Relaxed surfaces of YAl3 (P63/mmc)

Miller indices refer to the conventional cell with roughly a = 6.3 Å, c = 4.6 Å. A slab's termination, or an adsorbate's site, needn't be the most stable one. Unless it was free, the lattice is the bulk crystal's, which may come from another functional.

A (10-10) slab (18 Al and 6 Y atoms), relaxed in r2SCAN:
24
Lattice="4.5885 0 0 0 6.2868 0 0 0 29.8188" pbc="T T F"
Y 3.441 0 7.805
Al 3.441 3.143 7.872
Al 1.147 1.781 8.634
Al 1.147 4.506 8.634
Al 3.441 1.77 10.276
Al 3.441 4.516 10.276
Al 1.147 3.143 11.024
Y 1.147 0 11.31
Y 3.441 3.143 13.089
Al 3.441 0 13.322
Al 1.147 1.379 14.115
Al 1.147 4.908 14.115
Al 3.441 1.379 15.704
Al 3.441 4.908 15.704
Al 1.147 0 16.497
Y 1.147 3.143 16.73
Y 3.441 0 18.509
Al 3.441 3.143 18.795
Al 1.147 1.77 19.543
Al 1.147 4.516 19.543
Al 3.441 1.781 21.185
Al 3.441 4.506 21.185
Al 1.147 3.143 21.947
Y 1.147 0 22.014

A (0001) slab (18 Al and 6 Y atoms), relaxed in r2SCAN:
24
Lattice="6.2868 0 0 -3.1434 5.4446 0 0 0 26.7713" pbc="T T F"
Al 0 1.63 7.598
Al -1.732 4.63 7.598
Al 1.732 4.63 7.598
Y 3.143 1.815 7.721
Al 1.358 0.784 9.92
Al 4.929 0.784 9.92
Al 3.143 3.877 9.92
Y 0 3.63 9.961
Al 0 1.571 12.237
Y 3.143 1.815 12.202
Al -1.783 4.659 12.237
Al 1.783 4.659 12.237
Al 1.36 0.785 14.535
Al 4.927 0.785 14.535
Al 3.143 3.874 14.535
Y 0 3.63 14.569
Y 3.143 1.815 16.811
Al 0 1.568 16.851
Al -1.786 4.661 16.851
Al 1.786 4.661 16.851
Y 0 3.63 19.05
Al 1.412 0.815 19.173
Al 4.875 0.815 19.173
Al 3.143 3.815 19.173

A (20-21) slab (30 Al and 10 Y atoms), relaxed in r2SCAN:
40
Lattice="6.2868 0 0 3.1434 10.6706 0 0 0 25.4668" pbc="T T F"
Al 6.287 0.37 7.555
Y 3.143 0.005 7.882
Al 4.828 5.3 7.985
Al 7.745 5.3 7.985
Al 1.434 2.551 8.192
Al 4.853 2.551 8.192
Y 3.143 7.881 8.248
Al 6.287 7.602 8.293
Al 6.287 4.077 10.044
Y 3.143 4.01 10.303
Al 4.918 9.28 10.256
Al 7.655 9.28 10.256
Al 4.909 6.491 10.455
Al 7.665 6.491 10.455
Al 3.143 1 10.746
Y 6.287 1.088 10.67
Al 6.287 8.036 12.276
Y 3.143 7.948 12.501
Al 1.771 2.569 12.664
Al 4.515 2.569 12.664
Al 4.915 10.438 12.803
Al 7.659 10.438 12.803
Y 6.287 5.059 12.965
Al 3.143 4.971 13.191
Al 3.143 1.337 14.721
Y 6.287 1.249 14.797
Al 4.522 6.516 15.012
Al 8.052 6.516 15.012
Al 1.775 3.727 15.21
Al 4.512 3.727 15.21
Y 6.287 8.997 15.164
Al 3.143 8.93 15.423
Y 6.287 5.127 17.219
Al 3.143 5.405 17.174
Al 4.578 10.456 17.275
Al 7.996 10.456 17.275
Al 4.602 7.707 17.481
Al 7.972 7.707 17.481
Y 3.143 2.332 17.584
Al 6.287 1.966 17.912

A (10-11) slab (18 Al and 6 Y atoms), relaxed in r2SCAN:
24
Lattice="6.2868 0 0 3.1434 7.1202 0 0 0 25.087" pbc="T T F"
Al 4.876 4.233 7.788
Al 7.697 4.233 7.788
Al 6.287 6.289 8.791
Y 3.143 6.474 8.815
Al 6.287 2.394 9.117
Y 3.143 2.206 9.345
Al 4.903 4.475 10.458
Al 7.67 4.475 10.458
Al 1.794 0.093 11.161
Al 4.493 0.093 11.161
Y 6.287 2.334 12.253
Al 3.143 2.271 12.393
Al 6.287 5.394 12.694
Y 3.143 5.331 12.834
Al 1.794 0.451 13.926
Al 4.493 0.451 13.926
Al 1.76 3.19 14.629
Al 4.527 3.19 14.629
Y 6.287 5.459 15.742
Al 3.143 5.271 15.97
Y 6.287 1.191 16.272
Al 3.143 1.375 16.296
Al 1.733 3.432 17.299
Al 4.554 3.432 17.299

A (30-31) slab (42 Al and 14 Y atoms), relaxed in r2SCAN:
56
Lattice="6.2868 0 0 3.1434 14.8032 0 0 0 26.2697" pbc="T T F"
Y 6.287 1.727 7.808
Al 3.144 1.649 7.864
Al 4.884 14.107 7.854
Al 7.691 14.106 7.855
Al 6.289 9.193 8.152
Y 3.145 8.899 8.508
Al 4.861 11.443 8.463
Al 7.715 11.443 8.464
Y 6.287 6.189 9.278
Al 1.759 3.596 9.374
Al 4.528 3.596 9.374
Al 3.143 5.992 9.423
Al 1.763 0.868 10.145
Al 4.525 0.868 10.146
Al 6.287 13.235 10.085
Y 3.144 13.206 10.288
Al 1.77 7.886 11.074
Al 4.517 7.886 11.074
Y 6.287 10.386 11.123
Al 3.143 10.318 11.191
Al 3.144 2.735 11.591
Al 1.77 5.172 11.675
Al 4.517 5.171 11.675
Y 6.287 2.664 11.942
Al 4.518 12.168 12.841
Al 8.056 12.168 12.84
Y 6.287 14.682 12.797
Al 3.144 14.606 12.996
Al 3.143 6.991 13.274
Al 4.518 9.429 13.429
Al 8.055 9.428 13.429
Y 6.286 6.915 13.473
Y 3.143 4.13 14.328
Al 1.374 1.622 14.595
Al 4.914 1.622 14.595
Al 6.287 4.058 14.678
Y 6.287 11.211 15.146
Al 3.144 11.279 15.078
Al 4.517 13.71 15.196
Al 8.057 13.711 15.195
Y 3.143 8.391 15.981
Al 1.38 5.926 16.125
Al 4.906 5.926 16.124
Al 6.286 8.361 16.185
Al 6.288 0.801 16.847
Al 1.384 3.197 16.896
Al 4.903 3.198 16.896
Y 3.143 0.604 16.992
Al 4.858 10.153 17.806
Al 7.712 10.153 17.807
Y 3.142 12.698 17.762
Al 6.285 12.403 18.118
Al 6.287 5.144 18.406
Al 4.883 7.49 18.415
Al 7.689 7.49 18.415
Y 3.143 5.066 18.461
